Relaxed structures: Fm-3m MnO(100) on F-43m GaN(110)

3 cells of MnO(100) on 4 of GaN(110), with [011] along [1-10]; the film is strained by +1.2% and −2.6% in the plane and +0.8% along its normal. The learned potential PET-MAD placed the film on the substrate, for up to three pairs of terminations. DFT then relaxed up to 6 Å on each side of the interface, with the rest of the substrate held and the rest of the film rigid, and the same atoms of each slab alone.

The interface (48 Ga, 54 Mn, 48 N and 54 O atoms), relaxed in r2SCAN+rVV10:
204
Lattice="3.1795 0 0 0 17.9861 0 0 0 50.4" pbc="T T F"
N 0.003 3.362 6.572
N 0.003 7.858 6.572
N 0.003 12.355 6.572
N 0.003 16.851 6.572
Ga 1.592 2.466 6.8
Ga 1.592 6.962 6.8
Ga 1.592 11.459 6.8
Ga 1.592 15.955 6.8
Ga 0.002 0.015 8.13
Ga 0.002 4.512 8.13
Ga 0.002 9.008 8.13
Ga 0.002 13.505 8.13
N 1.591 1.116 8.17
N 1.591 5.612 8.17
N 1.591 10.109 8.17
N 1.591 14.605 8.17
Ga 1.591 2.258 9.782
N 0.001 3.382 9.755
Ga 1.591 6.754 9.782
N 0.001 7.878 9.755
Ga 1.591 11.251 9.782
N 0.001 12.375 9.755
Ga 1.591 15.747 9.782
N 0.001 16.872 9.755
Ga 0 0 11.348
N 1.59 1.124 11.348
Ga 0 4.497 11.348
N 1.59 5.621 11.348
Ga 0 8.993 11.348
N 1.59 10.117 11.348
Ga 0 13.49 11.348
N 1.59 14.614 11.348
Ga 1.59 2.248 12.937
N 0 3.372 12.937
Ga 1.59 6.745 12.937
N 0 7.869 12.937
Ga 1.59 11.241 12.937
N 0 12.365 12.937
Ga 1.59 15.738 12.937
N 0 16.862 12.937
Ga 0 0 14.527
N 1.59 1.124 14.527
Ga 0 4.497 14.527
N 1.59 5.621 14.527
Ga 0 8.993 14.527
N 1.59 10.117 14.527
Ga 0 13.49 14.527
N 1.59 14.614 14.527
Ga 1.59 2.248 16.117
N 0 3.372 16.117
Ga 1.59 6.745 16.117
N 0 7.869 16.117
Ga 1.59 11.241 16.117
N 0 12.365 16.117
Ga 1.59 15.738 16.117
N 0 16.862 16.117
Ga 0 0 17.707
N 1.59 1.124 17.707
Ga 0 4.497 17.707
N 1.59 5.621 17.707
Ga 0 8.993 17.707
N 1.59 10.117 17.707
Ga 0 13.49 17.707
N 1.59 14.614 17.707
Ga 1.589 2.247 19.284
N 3.179 3.38 19.293
Ga 1.589 6.753 19.296
N 3.179 7.864 19.297
Ga 1.59 11.24 19.284
N 3.179 12.373 19.293
Ga 1.589 15.746 19.296
N 3.179 16.858 19.297
N 1.588 1.081 20.838
N 1.589 10.074 20.838
Ga 3.179 4.555 20.852
N 1.589 5.677 20.906
Ga 3.179 8.958 20.899
Ga 3.178 13.548 20.852
N 1.589 14.67 20.906
Ga 3.178 17.951 20.899
Ga 1.588 2.277 22.353
N 3.178 3.351 22.365
Ga 1.588 11.27 22.353
N 3.178 12.344 22.365
Ga 1.589 6.742 22.588
N 3.178 7.885 22.588
Ga 1.588 15.735 22.588
N 3.178 16.878 22.588
Ga 3.178 4.443 23.931
Ga 3.178 13.436 23.931
Ga 3.177 0.268 23.985
N 1.587 1.271 23.959
N 1.588 5.471 24.026
Ga 3.178 9.261 23.985
N 1.588 10.264 23.959
N 1.588 14.464 24.026
O 3.177 3.61 25.79
O 3.177 12.603 25.79
Mn 1.587 2.12 25.878
Mn 1.588 11.113 25.878
O 3.177 0.384 26.086
Mn 1.587 5.29 26.122
O 3.177 9.377 26.086
Mn 1.587 14.283 26.122
Mn 1.587 7.997 26.296
Mn 1.587 16.99 26.296
O 3.177 6.638 26.407
O 3.177 15.631 26.407
O 1.587 2.045 28.178
Mn 3.177 3.511 28.24
O 1.587 11.038 28.178
Mn 3.177 12.504 28.24
Mn 3.177 0.561 28.282
Mn 3.177 9.554 28.282
O 1.587 4.948 28.357
O 1.587 8.07 28.426
O 1.587 13.941 28.357
O 1.587 17.063 28.426
Mn 3.177 6.505 28.455
Mn 3.177 15.498 28.456
O 3.177 0.493 30.541
Mn 1.587 1.965 30.528
O 3.177 3.435 30.531
Mn 1.587 4.923 30.55
O 3.177 9.486 30.541
Mn 1.587 10.958 30.528
O 3.177 12.428 30.531
Mn 1.587 13.916 30.55
O 3.177 6.449 30.576
Mn 1.587 7.984 30.565
O 3.177 15.442 30.576
Mn 1.587 16.977 30.565
Mn 3.177 0.394 32.763
O 1.587 1.893 32.763
Mn 3.177 3.392 32.763
O 1.587 4.891 32.763
Mn 3.177 6.389 32.763
O 1.587 7.888 32.763
Mn 3.177 9.387 32.763
O 1.587 10.886 32.763
Mn 3.177 12.385 32.763
O 1.587 13.884 32.763
Mn 3.177 15.383 32.763
O 1.587 16.881 32.763
O 3.177 0.333 34.978
Mn 1.587 1.832 34.978
O 3.177 3.331 34.978
Mn 1.587 4.83 34.978
O 3.177 6.328 34.978
Mn 1.587 7.827 34.978
O 3.177 9.326 34.978
Mn 1.587 10.825 34.978
O 3.177 12.324 34.978
Mn 1.587 13.823 34.978
O 3.177 15.321 34.978
Mn 1.587 16.82 34.978
Mn 3.177 0.272 37.194
O 1.587 1.771 37.194
Mn 3.177 3.269 37.194
O 1.587 4.768 37.194
Mn 3.177 6.267 37.194
O 1.587 7.766 37.194
Mn 3.177 9.265 37.194
O 1.587 10.764 37.194
Mn 3.177 12.262 37.194
O 1.587 13.761 37.194
Mn 3.177 15.26 37.194
O 1.587 16.759 37.194
O 3.177 0.211 39.409
Mn 1.587 1.71 39.409
O 3.177 3.208 39.409
Mn 1.587 4.707 39.409
O 3.177 6.206 39.409
Mn 1.587 7.705 39.409
O 3.177 9.204 39.409
Mn 1.587 10.703 39.409
O 3.177 12.201 39.409
Mn 1.587 13.7 39.409
O 3.177 15.199 39.409
Mn 1.587 16.698 39.409
Mn 3.177 0.149 41.625
O 1.587 1.648 41.625
Mn 3.177 3.147 41.625
O 1.587 4.646 41.625
Mn 3.177 6.145 41.625
O 1.587 7.644 41.625
Mn 3.177 9.143 41.625
O 1.587 10.641 41.625
Mn 3.177 12.14 41.625
O 1.587 13.639 41.625
Mn 3.177 15.138 41.625
O 1.587 16.637 41.625
O 3.177 0.088 43.84
Mn 1.587 1.587 43.84
O 3.177 3.086 43.84
Mn 1.587 4.585 43.84
O 3.177 6.084 43.84
Mn 1.587 7.583 43.84
O 3.177 9.081 43.84
Mn 1.587 10.58 43.84
O 3.177 12.079 43.84
Mn 1.587 13.578 43.84
O 3.177 15.077 43.84
Mn 1.587 16.576 43.84

The strained slab of Fm-3m MnO(100) alone (54 Mn and 54 O atoms), relaxed in r2SCAN+rVV10:
108
Lattice="3.1795 0 0 0 17.9861 0 0 0 32" pbc="T T F"
O 3.178 0.589 7.154
Mn 1.588 2.102 7.161
O 3.178 3.586 7.154
Mn 1.588 5.099 7.161
O 3.178 6.584 7.154
Mn 1.588 8.097 7.161
O 3.178 9.582 7.154
Mn 1.588 11.095 7.161
O 3.178 12.579 7.154
Mn 1.588 14.092 7.161
O 3.178 15.577 7.154
Mn 1.588 17.09 7.161
Mn 3.177 0.534 9.339
O 1.588 2.034 9.346
Mn 3.177 3.532 9.339
O 1.588 5.031 9.346
Mn 3.177 6.529 9.339
O 1.588 8.029 9.346
Mn 3.177 9.527 9.339
O 1.588 11.027 9.346
Mn 3.177 12.525 9.339
O 1.588 14.024 9.346
Mn 3.177 15.523 9.339
O 1.588 17.022 9.346
O 3.177 0.473 11.566
Mn 1.587 1.971 11.565
O 3.177 3.471 11.566
Mn 1.587 4.969 11.565
O 3.177 6.469 11.566
Mn 1.587 7.967 11.565
O 3.177 9.466 11.566
Mn 1.587 10.964 11.565
O 3.177 12.464 11.566
Mn 1.587 13.962 11.565
O 3.177 15.462 11.566
Mn 1.587 16.96 11.565
Mn 3.177 0.411 13.784
O 1.587 1.91 13.784
Mn 3.177 3.409 13.784
O 1.587 4.907 13.784
Mn 3.177 6.406 13.784
O 1.587 7.905 13.784
Mn 3.177 9.404 13.784
O 1.587 10.903 13.784
Mn 3.177 12.402 13.784
O 1.587 13.9 13.784
Mn 3.177 15.399 13.784
O 1.587 16.898 13.784
O 3.177 0.35 16
Mn 1.587 1.849 16
O 3.177 3.347 16
Mn 1.587 4.846 16
O 3.177 6.345 16
Mn 1.587 7.844 16
O 3.177 9.343 16
Mn 1.587 10.842 16
O 3.177 12.341 16
Mn 1.587 13.839 16
O 3.177 15.338 16
Mn 1.587 16.837 16
Mn 3.177 0.289 18.215
O 1.587 1.787 18.215
Mn 3.177 3.286 18.215
O 1.587 4.785 18.215
Mn 3.177 6.284 18.215
O 1.587 7.783 18.215
Mn 3.177 9.282 18.215
O 1.587 10.78 18.215
Mn 3.177 12.279 18.215
O 1.587 13.778 18.215
Mn 3.177 15.277 18.215
O 1.587 16.776 18.215
O 3.177 0.228 20.431
Mn 1.587 1.726 20.431
O 3.177 3.225 20.431
Mn 1.587 4.724 20.431
O 3.177 6.223 20.431
Mn 1.587 7.722 20.431
O 3.177 9.22 20.431
Mn 1.587 10.719 20.431
O 3.177 12.218 20.431
Mn 1.587 13.717 20.431
O 3.177 15.216 20.431
Mn 1.587 16.715 20.431
Mn 3.177 0.166 22.647
O 1.587 1.665 22.647
Mn 3.177 3.164 22.647
O 1.587 4.663 22.647
Mn 3.177 6.162 22.647
O 1.587 7.66 22.647
Mn 3.177 9.159 22.647
O 1.587 10.658 22.647
Mn 3.177 12.157 22.647
O 1.587 13.656 22.647
Mn 3.177 15.155 22.647
O 1.587 16.654 22.647
O 3.177 0.105 24.862
Mn 1.587 1.604 24.862
O 3.177 3.103 24.862
Mn 1.587 4.602 24.862
O 3.177 6.101 24.862
Mn 1.587 7.599 24.862
O 3.177 9.098 24.862
Mn 1.587 10.597 24.862
O 3.177 12.096 24.862
Mn 1.587 13.595 24.862
O 3.177 15.094 24.862
Mn 1.587 16.592 24.862
